Relaxed structures from a DFT study of ZnCl2 adsorbed on Ir(111)

They can include metastable forms and reference structures, such as a clean host or a free molecule. Learned potentials proposed many of the starting structures, and made any amorphous part.

A slab (Cl2Ir96Zn), relaxed in rev-vdW-DF2 with the first 64 atoms held:
99
Lattice="10.9144 0 0 -5.4572 9.4522 0 0 0 27.5" pbc="T T F"
Ir 1.364 0.788 6
Ir 4.093 0.788 6
Ir 6.822 0.788 6
Ir 9.55 0.788 6
Ir 0 3.151 6
Ir 2.729 3.151 6
Ir 5.457 3.151 6
Ir 8.186 3.151 6
Ir -1.364 5.514 6
Ir 1.364 5.514 6
Ir 4.093 5.514 6
Ir 6.822 5.514 6
Ir -2.729 7.877 6
Ir 0 7.877 6
Ir 2.729 7.877 6
Ir 5.457 7.877 6
Ir 0 0 8.228
Ir 2.729 0 8.228
Ir 5.457 0 8.228
Ir 8.186 0 8.228
Ir -1.364 2.363 8.228
Ir 1.364 2.363 8.228
Ir 4.093 2.363 8.228
Ir 6.822 2.363 8.228
Ir -2.729 4.726 8.228
Ir 0 4.726 8.228
Ir 2.729 4.726 8.228
Ir 5.457 4.726 8.228
Ir -4.093 7.089 8.228
Ir -1.364 7.089 8.228
Ir 1.364 7.089 8.228
Ir 4.093 7.089 8.228
Ir 0 1.575 10.456
Ir 2.729 1.575 10.456
Ir 5.457 1.575 10.456
Ir 8.186 1.575 10.456
Ir -1.364 3.938 10.456
Ir 1.364 3.938 10.456
Ir 4.093 3.938 10.456
Ir 6.822 3.938 10.456
Ir -2.729 6.301 10.456
Ir 0 6.301 10.456
Ir 2.729 6.301 10.456
Ir 5.457 6.301 10.456
Ir -4.093 8.665 10.456
Ir -1.364 8.665 10.456
Ir 1.364 8.665 10.456
Ir 4.093 8.665 10.456
Ir 1.364 0.788 12.684
Ir 4.093 0.788 12.684
Ir 6.822 0.788 12.684
Ir 9.55 0.788 12.684
Ir 0 3.151 12.684
Ir 2.729 3.151 12.684
Ir 5.457 3.151 12.684
Ir 8.186 3.151 12.684
Ir -1.364 5.514 12.684
Ir 1.364 5.514 12.684
Ir 4.093 5.514 12.684
Ir 6.822 5.514 12.684
Ir -2.729 7.877 12.684
Ir 0 7.877 12.684
Ir 2.729 7.877 12.684
Ir 5.457 7.877 12.684
Ir 5.465 0 14.893
Ir 6.839 2.349 14.93
Ir 9.541 2.347 14.929
Ir 1.364 2.36 14.899
Ir 4.101 2.36 14.9
Ir -2.724 4.717 14.897
Ir 0.003 4.721 14.901
Ir 2.732 4.73 14.904
Ir 5.463 4.722 14.904
Ir -4.089 7.086 14.898
Ir -1.359 7.085 14.898
Ir 1.374 7.088 14.899
Ir 4.095 7.087 14.899
Ir -2.725 9.448 14.9
Ir 2.734 9.451 14.923
Ir 5.456 9.45 14.893
Ir 0.038 1.567 17.076
Ir 2.74 1.566 17.082
Ir 5.443 1.567 17.077
Ir -1.347 3.947 17.079
Ir 1.375 3.928 17.081
Ir 4.103 3.929 17.082
Ir 6.827 3.949 17.081
Ir -2.715 6.294 17.081
Ir 0.004 6.286 17.087
Ir 2.741 6.275 17.101
Ir 5.479 6.287 17.086
Ir 1.335 8.644 17.081
Ir 4.144 8.638 17.083
Ir -4.077 8.656 17.08
Ir -1.357 8.654 17.079
Ir 8.196 1.573 17.165
Zn 2.729 8.152 19.244
Cl 8.213 1.296 19.52
Cl 2.725 7.17 21.126

A slab (Cl2Ir96Zn), relaxed in rev-vdW-DF2 with the first 64 atoms held:
99
Lattice="10.9144 0 0 -5.4572 9.4522 0 0 0 27.5" pbc="T T F"
Ir 1.364 0.788 6
Ir 4.093 0.788 6
Ir 6.822 0.788 6
Ir 9.55 0.788 6
Ir 0 3.151 6
Ir 2.729 3.151 6
Ir 5.457 3.151 6
Ir 8.186 3.151 6
Ir -1.364 5.514 6
Ir 1.364 5.514 6
Ir 4.093 5.514 6
Ir 6.822 5.514 6
Ir -2.729 7.877 6
Ir 0 7.877 6
Ir 2.729 7.877 6
Ir 5.457 7.877 6
Ir 0 0 8.228
Ir 2.729 0 8.228
Ir 5.457 0 8.228
Ir 8.186 0 8.228
Ir -1.364 2.363 8.228
Ir 1.364 2.363 8.228
Ir 4.093 2.363 8.228
Ir 6.822 2.363 8.228
Ir -2.729 4.726 8.228
Ir 0 4.726 8.228
Ir 2.729 4.726 8.228
Ir 5.457 4.726 8.228
Ir -4.093 7.089 8.228
Ir -1.364 7.089 8.228
Ir 1.364 7.089 8.228
Ir 4.093 7.089 8.228
Ir 0 1.575 10.456
Ir 2.729 1.575 10.456
Ir 5.457 1.575 10.456
Ir 8.186 1.575 10.456
Ir -1.364 3.938 10.456
Ir 1.364 3.938 10.456
Ir 4.093 3.938 10.456
Ir 6.822 3.938 10.456
Ir -2.729 6.301 10.456
Ir 0 6.301 10.456
Ir 2.729 6.301 10.456
Ir 5.457 6.301 10.456
Ir -4.093 8.665 10.456
Ir -1.364 8.665 10.456
Ir 1.364 8.665 10.456
Ir 4.093 8.665 10.456
Ir 1.364 0.788 12.684
Ir 4.093 0.788 12.684
Ir 6.822 0.788 12.684
Ir 9.55 0.788 12.684
Ir 0 3.151 12.684
Ir 2.729 3.151 12.684
Ir 5.457 3.151 12.684
Ir 8.186 3.151 12.684
Ir -1.364 5.514 12.684
Ir 1.364 5.514 12.684
Ir 4.093 5.514 12.684
Ir 6.822 5.514 12.684
Ir -2.729 7.877 12.684
Ir 0 7.877 12.684
Ir 2.729 7.877 12.684
Ir 5.457 7.877 12.684
Ir -1.36 2.361 14.898
Ir 1.369 2.358 14.896
Ir 4.098 2.358 14.9
Ir 6.823 2.361 14.897
Ir 0.004 4.724 14.894
Ir 2.739 4.727 14.895
Ir 5.467 4.741 14.927
Ir 8.187 4.722 14.879
Ir -4.084 7.088 14.924
Ir -1.359 7.097 14.912
Ir 1.367 7.088 14.902
Ir 4.113 7.081 14.927
Ir -2.715 9.441 14.915
Ir -0.009 9.441 14.924
Ir 2.731 9.448 14.899
Ir 5.456 9.447 14.881
Ir 0.01 1.574 17.076
Ir 2.735 1.592 17.081
Ir 5.475 1.584 17.077
Ir 8.198 1.57 17.08
Ir -1.35 3.927 17.077
Ir 1.378 3.93 17.077
Ir 4.095 3.922 17.077
Ir 6.847 3.912 17.076
Ir -2.685 6.249 17.067
Ir 0.027 6.276 17.078
Ir 2.725 6.29 17.082
Ir -4.112 8.705 17.069
Ir 1.394 8.658 17.08
Ir 4.095 8.679 17.075
Ir 5.458 6.288 17.179
Ir -1.338 8.664 17.174
Zn -3.385 7.486 19.207
Cl 5.583 6.355 19.688
Cl -1.437 8.601 19.695

A slab (Cl2Ir96Zn), relaxed in rev-vdW-DF2 with the first 64 atoms held:
99
Lattice="10.9144 0 0 -5.4572 9.4522 0 0 0 27.5" pbc="T T F"
Ir 1.364 0.788 6
Ir 4.093 0.788 6
Ir 6.822 0.788 6
Ir 9.55 0.788 6
Ir 0 3.151 6
Ir 2.729 3.151 6
Ir 5.457 3.151 6
Ir 8.186 3.151 6
Ir -1.364 5.514 6
Ir 1.364 5.514 6
Ir 4.093 5.514 6
Ir 6.822 5.514 6
Ir -2.729 7.877 6
Ir 0 7.877 6
Ir 2.729 7.877 6
Ir 5.457 7.877 6
Ir 0 0 8.228
Ir 2.729 0 8.228
Ir 5.457 0 8.228
Ir 8.186 0 8.228
Ir -1.364 2.363 8.228
Ir 1.364 2.363 8.228
Ir 4.093 2.363 8.228
Ir 6.822 2.363 8.228
Ir -2.729 4.726 8.228
Ir 0 4.726 8.228
Ir 2.729 4.726 8.228
Ir 5.457 4.726 8.228
Ir -4.093 7.089 8.228
Ir -1.364 7.089 8.228
Ir 1.364 7.089 8.228
Ir 4.093 7.089 8.228
Ir 0 1.575 10.456
Ir 2.729 1.575 10.456
Ir 5.457 1.575 10.456
Ir 8.186 1.575 10.456
Ir -1.364 3.938 10.456
Ir 1.364 3.938 10.456
Ir 4.093 3.938 10.456
Ir 6.822 3.938 10.456
Ir -2.729 6.301 10.456
Ir 0 6.301 10.456
Ir 2.729 6.301 10.456
Ir 5.457 6.301 10.456
Ir -4.093 8.665 10.456
Ir -1.364 8.665 10.456
Ir 1.364 8.665 10.456
Ir 4.093 8.665 10.456
Ir 1.364 0.788 12.684
Ir 4.093 0.788 12.684
Ir 6.822 0.788 12.684
Ir 9.55 0.788 12.684
Ir 0 3.151 12.684
Ir 2.729 3.151 12.684
Ir 5.457 3.151 12.684
Ir 8.186 3.151 12.684
Ir -1.364 5.514 12.684
Ir 1.364 5.514 12.684
Ir 4.093 5.514 12.684
Ir 6.822 5.514 12.684
Ir -2.729 7.877 12.684
Ir 0 7.877 12.684
Ir 2.729 7.877 12.684
Ir 5.457 7.877 12.684
Ir -1.358 2.36 14.892
Ir 1.369 2.371 14.895
Ir 4.097 2.365 14.9
Ir 6.824 2.357 14.891
Ir -2.722 4.726 14.891
Ir 0.01 4.738 14.912
Ir 2.727 4.731 14.891
Ir 5.459 4.725 14.892
Ir -1.347 7.085 14.92
Ir 4.088 7.088 14.891
Ir 6.822 7.085 14.9
Ir -2.724 9.45 14.898
Ir 0.012 9.439 14.919
Ir 2.724 9.438 14.912
Ir 5.453 9.444 14.895
Ir 1.364 7.089 14.98
Ir 0.014 1.567 17.076
Ir 2.733 1.57 17.08
Ir 5.454 1.596 17.071
Ir 8.208 1.593 17.066
Ir -1.368 3.91 17.066
Ir 1.388 3.907 17.072
Ir 4.109 3.928 17.08
Ir 6.833 3.932 17.075
Ir -2.748 6.294 17.071
Ir 2.801 6.259 17.114
Ir 5.474 6.292 17.08
Ir -4.086 8.663 17.08
Ir -1.386 8.677 17.076
Ir 4.132 8.66 17.072
Ir -0.041 6.268 17.163
Ir 1.372 8.717 17.163
Zn 1.795 6.841 19.268
Cl -0.305 5.966 19.633
Cl 1.502 9.097 19.633

A slab (Cl2Ir96Zn), relaxed in rev-vdW-DF2 with the first 64 atoms held:
99
Lattice="10.9144 0 0 -5.4572 9.4522 0 0 0 27.5" pbc="T T F"
Ir 1.364 0.788 6
Ir 4.093 0.788 6
Ir 6.822 0.788 6
Ir 9.55 0.788 6
Ir 0 3.151 6
Ir 2.729 3.151 6
Ir 5.457 3.151 6
Ir 8.186 3.151 6
Ir -1.364 5.514 6
Ir 1.364 5.514 6
Ir 4.093 5.514 6
Ir 6.822 5.514 6
Ir -2.729 7.877 6
Ir 0 7.877 6
Ir 2.729 7.877 6
Ir 5.457 7.877 6
Ir 0 0 8.228
Ir 2.729 0 8.228
Ir 5.457 0 8.228
Ir 8.186 0 8.228
Ir -1.364 2.363 8.228
Ir 1.364 2.363 8.228
Ir 4.093 2.363 8.228
Ir 6.822 2.363 8.228
Ir -2.729 4.726 8.228
Ir 0 4.726 8.228
Ir 2.729 4.726 8.228
Ir 5.457 4.726 8.228
Ir -4.093 7.089 8.228
Ir -1.364 7.089 8.228
Ir 1.364 7.089 8.228
Ir 4.093 7.089 8.228
Ir 0 1.575 10.456
Ir 2.729 1.575 10.456
Ir 5.457 1.575 10.456
Ir 8.186 1.575 10.456
Ir -1.364 3.938 10.456
Ir 1.364 3.938 10.456
Ir 4.093 3.938 10.456
Ir 6.822 3.938 10.456
Ir -2.729 6.301 10.456
Ir 0 6.301 10.456
Ir 2.729 6.301 10.456
Ir 5.457 6.301 10.456
Ir -4.093 8.665 10.456
Ir -1.364 8.665 10.456
Ir 1.364 8.665 10.456
Ir 4.093 8.665 10.456
Ir 1.364 0.788 12.684
Ir 4.093 0.788 12.684
Ir 6.822 0.788 12.684
Ir 9.55 0.788 12.684
Ir 0 3.151 12.684
Ir 2.729 3.151 12.684
Ir 5.457 3.151 12.684
Ir 8.186 3.151 12.684
Ir -1.364 5.514 12.684
Ir 1.364 5.514 12.684
Ir 4.093 5.514 12.684
Ir 6.822 5.514 12.684
Ir -2.729 7.877 12.684
Ir 0 7.877 12.684
Ir 2.729 7.877 12.684
Ir 5.457 7.877 12.684
Ir -1.35 2.366 14.861
Ir 1.373 2.359 14.892
Ir 4.105 2.361 14.899
Ir 6.82 2.359 14.903
Ir 0.004 4.729 14.893
Ir 2.743 4.73 14.896
Ir 5.478 4.715 14.94
Ir 8.174 4.715 14.929
Ir -1.365 7.083 14.9
Ir 1.375 7.094 14.898
Ir 4.099 7.106 14.941
Ir 6.82 7.083 14.901
Ir -2.729 9.446 14.902
Ir 0.003 9.448 14.9
Ir 2.727 9.445 14.898
Ir 5.447 9.439 14.927
Ir 8.26 1.601 16.997
Ir 5.421 1.55 17.088
Ir 0.028 1.589 17.065
Ir 2.731 1.569 17.079
Ir -1.323 3.937 17.067
Ir 1.378 3.933 17.081
Ir 4.084 3.931 17.082
Ir -2.72 6.303 17.086
Ir 0.009 6.288 17.076
Ir 2.729 6.281 17.08
Ir 5.473 6.295 17.094
Ir -1.375 8.644 17.088
Ir 1.332 8.631 17.091
Ir -4.073 8.654 17.085
Ir 6.835 3.915 17.194
Ir 4.091 8.667 17.197
Zn 7.055 0.916 19.12
Cl 6.944 3.341 19.605
Cl 3.634 9.046 19.607

A slab (Cl2Ir96Zn), relaxed in rev-vdW-DF2 with the first 64 atoms held:
99
Lattice="10.9144 0 0 -5.4572 9.4522 0 0 0 27.5" pbc="T T F"
Ir 1.364 0.788 6
Ir 4.093 0.788 6
Ir 6.822 0.788 6
Ir 9.55 0.788 6
Ir 0 3.151 6
Ir 2.729 3.151 6
Ir 5.457 3.151 6
Ir 8.186 3.151 6
Ir -1.364 5.514 6
Ir 1.364 5.514 6
Ir 4.093 5.514 6
Ir 6.822 5.514 6
Ir -2.729 7.877 6
Ir 0 7.877 6
Ir 2.729 7.877 6
Ir 5.457 7.877 6
Ir 0 0 8.228
Ir 2.729 0 8.228
Ir 5.457 0 8.228
Ir 8.186 0 8.228
Ir -1.364 2.363 8.228
Ir 1.364 2.363 8.228
Ir 4.093 2.363 8.228
Ir 6.822 2.363 8.228
Ir -2.729 4.726 8.228
Ir 0 4.726 8.228
Ir 2.729 4.726 8.228
Ir 5.457 4.726 8.228
Ir -4.093 7.089 8.228
Ir -1.364 7.089 8.228
Ir 1.364 7.089 8.228
Ir 4.093 7.089 8.228
Ir 0 1.575 10.456
Ir 2.729 1.575 10.456
Ir 5.457 1.575 10.456
Ir 8.186 1.575 10.456
Ir -1.364 3.938 10.456
Ir 1.364 3.938 10.456
Ir 4.093 3.938 10.456
Ir 6.822 3.938 10.456
Ir -2.729 6.301 10.456
Ir 0 6.301 10.456
Ir 2.729 6.301 10.456
Ir 5.457 6.301 10.456
Ir -4.093 8.665 10.456
Ir -1.364 8.665 10.456
Ir 1.364 8.665 10.456
Ir 4.093 8.665 10.456
Ir 1.364 0.788 12.684
Ir 4.093 0.788 12.684
Ir 6.822 0.788 12.684
Ir 9.55 0.788 12.684
Ir 0 3.151 12.684
Ir 2.729 3.151 12.684
Ir 5.457 3.151 12.684
Ir 8.186 3.151 12.684
Ir -1.364 5.514 12.684
Ir 1.364 5.514 12.684
Ir 4.093 5.514 12.684
Ir 6.822 5.514 12.684
Ir -2.729 7.877 12.684
Ir 0 7.877 12.684
Ir 2.729 7.877 12.684
Ir 5.457 7.877 12.684
Ir 5.465 0.001 14.898
Ir 8.196 0.004 14.926
Ir -1.355 2.358 14.894
Ir 1.377 2.373 14.884
Ir 4.096 2.367 14.896
Ir 6.826 2.363 14.89
Ir -2.727 4.722 14.89
Ir 0.002 4.715 14.926
Ir 2.711 4.719 14.941
Ir 5.454 4.728 14.907
Ir -1.361 7.082 14.898
Ir 1.369 7.087 14.905
Ir 4.09 7.108 14.941
Ir 6.82 7.084 14.896
Ir -2.722 9.448 14.893
Ir 5.455 9.437 14.884
Ir 0.077 1.531 16.999
Ir 2.764 1.554 17.068
Ir 5.469 1.571 17.081
Ir 8.165 1.593 17.095
Ir -1.39 3.947 17.095
Ir 4.112 3.931 17.087
Ir 6.812 3.944 17.077
Ir -2.719 6.293 17.081
Ir 0.002 6.314 17.085
Ir 2.73 6.301 17.089
Ir 5.473 6.289 17.087
Ir -4.056 8.645 17.068
Ir -1.348 8.655 17.078
Ir 1.354 8.656 17.085
Ir 1.371 3.924 17.189
Ir 4.109 8.666 17.189
Zn -1.122 2.222 19.125
Cl 0.93 3.54 19.604
Cl 4.221 9.238 19.605
